Relaxed point defects in CuInSnS4 (I-4)

Each is one defect in a periodic cell, named by the atoms that it adds and removes. Nearby atoms may have rearranged, and its site needn't be the most stable one. Unless it was free, the lattice is the bulk crystal's, which may come from another functional.

One In vacancy (Cu9In8S36Sn9, net moment 3 μB), relaxed in r2SCAN:
62
Lattice="0 0 -10.853 8.3028 -8.3028 -5.4265 -16.6055 0 10.853" pbc="T T T"
S 6.95 -7.061 -14.875
S 4.25 -6.836 -12.226
In 2.733 -2.738 -10.853
Cu -0.008 -5.508 -10.842
Cu 5.568 -5.631 -10.735
S 1.346 -6.791 -9.478
S 4.161 -4.288 -9.494
S -1.332 -4.226 -9.459
Sn 5.636 -8.245 -8.221
Sn -0.058 -2.667 -8.059
S -1.512 -6.957 -6.802
S 4.077 -6.971 -6.821
S -4.015 -4.142 -6.785
S 1.487 -4.083 -6.809
S -1.479 -1.316 -6.713
Cu -2.671 -2.735 -5.544
Cu 2.795 -8.295 -5.438
In -5.565 -5.57 -5.427
In 0.001 -5.516 -5.447
Cu -8.295 -2.795 -5.415
In -5.516 -0.001 -5.406
S 1.429 -7.02 -4.064
S -1.467 -4.053 -4.054
S -9.648 -1.512 -4.051
S 1.316 -1.479 -4.14
S -4.148 -7.077 -4.029
S -6.971 -4.077 -4.032
S -4.083 -1.487 -4.044
Sn -2.811 -5.553 -2.703
Sn 2.75 -5.492 -2.724
Sn -8.303 0 -2.713
Sn -8.245 -5.636 -2.632
S -1.283 -6.874 -1.363
S -9.79 -4.22 -1.382
S -4.288 -4.161 -1.359
S 1.226 -4.155 -1.398
S -1.241 -1.352 -1.405
S -12.38 -1.332 -1.394
S -6.791 -1.346 -1.375
S -6.824 -6.987 -1.287
Cu -5.631 -5.568 -0.118
In -8.304 -2.786 -0.02
In -2.738 -2.733 0
Cu -11.098 -0.008 -0.011
Cu 0 0 0
S -9.619 -6.824 1.287
S -4.22 -6.816 1.382
S -6.836 -4.25 1.373
S -9.731 -1.283 1.363
S -15.253 -1.241 1.405
S -4.155 -1.226 1.398
Sn -11.053 -2.811 2.703
Sn -5.492 -2.75 2.724
S -7.061 -6.95 4.022
S -9.529 -4.148 4.029
S -12.553 -1.467 4.054
S -7.02 -1.429 4.064
In -11.035 -5.565 5.427
In -11.089 0.001 5.447
Cu -13.87 -2.671 5.544
S -12.463 -4.015 6.785
Sn -13.939 -0.058 8.059
